Relaxed crystal structures

La2HgO2Se2 (P42/nmc), relaxed in r2SCAN:
{"group": "P4_2/nmc", "origin": 2, "cell": {"a": 4.099, "c": 18.593}, "sites": [["La", "4d", 0.25, 0.25, 0.0656], ["Hg", "2a", 0.75, 0.25, 0.75], ["O", "4c", 0.75, 0.25, 0.5013], ["Se", "4d", 0.25, 0.25, 0.3438]]}

Bi2Hg3Se2Cl8 (C2/m), relaxed in r2SCAN:
{"group": "C2/m", "cell": {"a": 13.236, "b": 7.607, "c": 9.451, "beta": 117.04}, "sites": [["Hg", "2b", 0, 0.5, 0], ["Hg", "4e", 0.25, 0.25, 0], ["Se", "4i", 0.3813, 0, 0.1448], ["Bi", "4i", 0.1282, 0, 0.4257], ["Cl", "4h", 0, 0.233, 0.5], ["Cl", "4i", 0.9526, 0, 0.1505], ["Cl", "8j", 0.1927, 0.2664, 0.2912]]}

PbHgSeCl2 (Cmcm), relaxed in r2SCAN:
{"group": "Cmcm", "cell": {"a": 4.397, "b": 14.046, "c": 8.821}, "sites": [["Hg", "4a", 0, 0, 0], ["Pb", "4c", 0, 0.7358, 0.25], ["Se", "4c", 0, 0.0862, 0.25], ["Cl", "8f", 0, 0.3438, 0.0599]]}

Bi2HgSe2Cl4 (C2/m), relaxed in r2SCAN:
{"group": "C2/m", "cell": {"a": 13.777, "b": 4.136, "c": 8.664, "beta": 91.55}, "sites": [["Hg", "2a", 0, 0, 0], ["Se", "4i", 0.0677, 0, 0.2716], ["Bi", "4i", 0.7071, 0, 0.2603], ["Cl", "4i", 0.34, 0, 0.0629], ["Cl", "4i", 0.3391, 0, 0.4363]]}

Bi2HgSe2Br4 (C2/m), relaxed in r2SCAN:
{"group": "C2/m", "cell": {"a": 14.334, "b": 4.206, "c": 9.125, "beta": 94.05}, "sites": [["Hg", "2a", 0, 0, 0], ["Se", "4i", 0.0708, 0, 0.2611], ["Bi", "4i", 0.7032, 0, 0.2602], ["Br", "4i", 0.3449, 0, 0.0677], ["Br", "4i", 0.3448, 0, 0.4401]]}

Bi2HgSe2Cl4 (C2/m), relaxed in PBEsol:
{"group": "C2/m", "cell": {"a": 13.639, "b": 4.071, "c": 8.571, "beta": 91.88}, "sites": [["Hg", "2a", 0, 0, 0], ["Se", "4i", 0.0695, 0, 0.2726], ["Bi", "4i", 0.7122, 0, 0.258], ["Cl", "4i", 0.3385, 0, 0.0669], ["Cl", "4i", 0.339, 0, 0.4362]]}

Bi2HgSe2Cl4 (Pnnm), relaxed in PBEsol:
{"group": "Pnnm", "cell": {"a": 13.935, "b": 8.549, "c": 4.067}, "sites": [["Hg", "2a", 0, 0, 0], ["Se", "4g", 0.074, 0.2651, 0], ["Bi", "4g", 0.7133, 0.268, 0], ["Cl", "4g", 0.3424, 0.4171, 0], ["Cl", "4g", 0.3315, 0.0479, 0]]}

Bi2HgSe2Br4 (P21/c), relaxed in PBEsol:
{"group": "P2_1/c", "cell": {"a": 6.975, "b": 12.123, "c": 7.41, "beta": 112.06}, "sites": [["Bi", "4e", 0.2599, 0.1764, 0.7281], ["Hg", "2a", 0, 0, 0], ["Se", "4e", 0.0258, 0.6983, 0.5855], ["Br", "2b", 0.5, 0, 0], ["Br", "2c", 0, 0, 0.5], ["Br", "4e", 0.491, 0.1527, 0.4548]]}

Bi2HgSe2Cl4 (Pnnm), relaxed in r2SCAN:
{"group": "Pnnm", "cell": {"a": 13.866, "b": 8.662, "c": 4.136}, "sites": [["Hg", "2a", 0, 0, 0], ["Se", "4g", 0.0682, 0.2679, 0], ["Bi", "4g", 0.7069, 0.2475, 0], ["Cl", "4g", 0.3413, 0.426, 0], ["Cl", "4g", 0.3364, 0.0538, 0]]}

Bi2HgSe2Cl4 (P21/c), relaxed in r2SCAN:
{"group": "P2_1/c", "cell": {"a": 7.204, "b": 8.642, "c": 8.231, "beta": 106.57}, "sites": [["Bi", "4e", 0.4143, 0.2498, 0.3535], ["Hg", "2a", 0, 0, 0], ["Se", "4e", 0.1353, 0.2305, 0.5339], ["Cl", "4e", 0.3208, 0.5631, 0.3277], ["Cl", "4e", 0.3209, 0.5636, 0.8327]]}

Bi2HgSe2Cl4 (C2/m), relaxed in r2SCAN:
{"group": "C2/m", "cell": {"a": 13.62, "b": 4.076, "c": 9.585, "beta": 95.58}, "sites": [["Hg", "2a", 0, 0, 0], ["Bi", "4i", 0.7617, 0, 0.6831], ["Se", "4i", 0.8597, 0, 0.4478], ["Cl", "4i", 0.4117, 0, 0.7706], ["Cl", "4i", 0.1551, 0, 0.9194]]}
